Relaxed point defects in NbTaK2O6 (Amm2)

Each is one defect in a periodic cell, named by the atoms that it adds and removes. Nearby atoms may have rearranged, and its site needn't be the most stable one. Unless it was free, the lattice is the bulk crystal's, which may come from another functional.

O in place of one K atom (K15Nb8O49Ta8, charge +1), loosely relaxed in r2SCAN:
80
Lattice="-7.9606 5.6755 -5.688 -7.9606 5.6755 5.688 7.9606 5.6755 -5.688" pbc="T T T"
K -1.975 11.32 -8.551
Ta -3.98 8.527 -8.523
Nb 0.018 8.539 -8.465
Ta -3.994 14.122 -8.497
O -3.995 9.903 -7.18
O -0.034 9.917 -7.171
O -4.015 12.73 -7.163
O -5.971 11.321 -5.77
O -2.025 11.342 -5.782
Ta 3.977 5.673 -5.68
K -6.008 8.496 -5.742
K -1.97 8.5 -5.75
K 1.951 8.472 -5.704
Ta -3.982 11.413 -5.706
K -6.01 14.178 -5.678
Nb -7.943 5.664 -5.582
Nb -0.016 5.66 -5.635
Nb -7.974 11.34 -5.621
Nb 0.017 11.334 -5.642
O -3.948 7.142 -4.462
O -8.029 9.923 -4.355
O -3.985 9.934 -4.36
O -7.982 12.755 -4.356
O -8.001 15.574 -4.355
O -7.983 7.096 -4.344
O -0.03 7.078 -4.35
O 3.958 7.057 -4.31
O -0.029 9.915 -4.345
O -3.999 12.747 -4.336
O -6.011 8.689 -2.993
Ta -3.998 8.672 -2.975
K -1.997 5.647 -2.877
K 1.954 5.64 -2.869
O -9.995 8.464 -2.906
O -2.065 8.468 -2.926
O 1.986 8.482 -2.921
K -6.018 11.399 -2.856
K -1.977 11.375 -2.854
O -9.985 14.171 -2.939
O -5.967 14.151 -2.932
Nb -0.009 2.819 -2.78
Ta -4.006 2.866 -2.803
Nb -7.978 8.474 -2.77
Nb -0.01 8.503 -2.779
K -9.94 11.345 -2.839
O -4.759 6.779 -2.419
O -0.024 4.242 -1.509
O -7.945 7.091 -1.484
O -0.035 7.078 -1.51
O -11.965 9.875 -1.469
O -7.999 9.916 -1.504
O -4.008 9.906 -1.511
O -0.03 9.906 -1.503
O -11.958 12.745 -1.5
O -7.976 12.771 -1.505
O -3.997 12.769 -1.477
O -3.974 4.218 -1.427
O -3.912 7.064 -1.374
O -2.05 5.66 -0.091
O -13.934 11.32 -0.121
O -9.991 11.319 -0.098
O -5.97 11.33 -0.094
O -2.022 11.331 -0.086
K -1.979 2.789 -0.018
O -5.944 5.637 -0.045
K -9.943 8.498 0.004
K -5.987 8.499 -0.014
K -1.998 8.507 -0.01
Ta -11.969 11.268 -0.006
Ta -4.003 5.508 0.132
O -7.971 7.07 1.334
O -7.976 9.918 1.336
O -3.997 9.91 1.342
O -3.984 4.177 1.429
O -3.996 7.036 1.354
O -11.946 9.932 1.371
O -5.972 8.49 2.744
K -6.014 5.663 2.848
O -9.992 8.496 2.755
O -7.976 7.082 4.194

O in place of one K atom (K15Nb8O49Ta8, charge +2, atomic moments summing to 0.9 μB), loosely relaxed in r2SCAN:
80
Lattice="-7.9606 5.6755 -5.688 -7.9606 5.6755 5.688 7.9606 5.6755 -5.688" pbc="T T T"
O 0.225 10.212 -9.829
Ta -3.971 8.504 -8.519
K -2.022 11.352 -8.528
Nb 0.014 8.485 -8.382
O -3.97 9.922 -7.179
O -3.969 12.781 -7.177
O -0.026 9.866 -7.108
O -1.998 11.35 -5.763
O -5.964 11.35 -5.773
Nb -0.035 5.674 -5.667
Ta 3.957 5.676 -5.679
K -5.945 8.519 -5.703
K -2.034 8.523 -5.687
K 2.026 8.526 -5.694
Ta -3.98 11.352 -5.67
K -5.944 14.184 -5.707
Ta -4.034 5.676 -5.633
Nb -7.967 11.352 -5.595
O -7.954 9.882 -4.353
O -7.954 12.825 -4.354
O -3.984 7.101 -4.334
O 0.014 7.095 -4.335
O 3.98 7.086 -4.333
O -3.983 9.938 -4.329
O 0.004 9.945 -4.295
O -3.982 12.765 -4.329
O -7.756 6.814 -4.136
O -7.21 5.675 -3.413
O -9.919 8.479 -2.977
O -9.92 14.223 -2.979
Nb -0.01 2.959 -2.87
K -2.053 5.677 -2.853
K 2.036 5.677 -2.853
Nb -0.012 8.392 -2.872
O -1.99 8.515 -2.92
O 2.002 8.528 -2.908
O -5.966 8.567 -2.902
K -5.933 11.349 -2.866
K -9.987 11.35 -2.873
K -2.05 11.35 -2.912
O -5.965 14.129 -2.899
Ta -4.012 2.866 -2.825
Ta -11.934 8.525 -2.832
Ta -4.014 8.486 -2.827
Nb -7.948 8.541 -2.693
O -3.963 4.241 -1.47
O 0.004 4.266 -1.501
O -3.963 7.111 -1.468
O 0.004 7.087 -1.5
O -11.899 9.922 -1.488
O -3.954 9.928 -1.479
O -7.974 9.97 -1.469
O -7.977 12.737 -1.468
O -11.897 12.783 -1.49
O -3.953 12.775 -1.479
O -0.023 1.477 -1.436
O -7.984 7.164 -1.416
O -0.018 9.877 -1.436
Nb -0.012 11.352 -0.315
O -13.922 11.358 -0.187
O -5.964 5.674 -0.061
O -1.992 5.675 -0.079
O -5.97 11.352 -0.072
K -2.022 2.856 -0.026
Ta -4.004 5.677 -0.023
K -9.994 8.506 -0.002
K -5.935 8.502 -0.009
K -2.022 8.496 -0.03
O -1.943 11.349 -0.012
O -9.948 11.351 -0.042
Nb -7.947 5.676 0.092
O -3.972 4.265 1.354
O -7.957 7.081 1.395
O -3.972 7.088 1.353
O -11.95 9.927 1.356
O -7.948 9.931 1.353
O -3.982 9.941 1.355
K -5.907 5.674 2.771
O -9.952 8.512 2.765
O -5.96 8.496 2.779
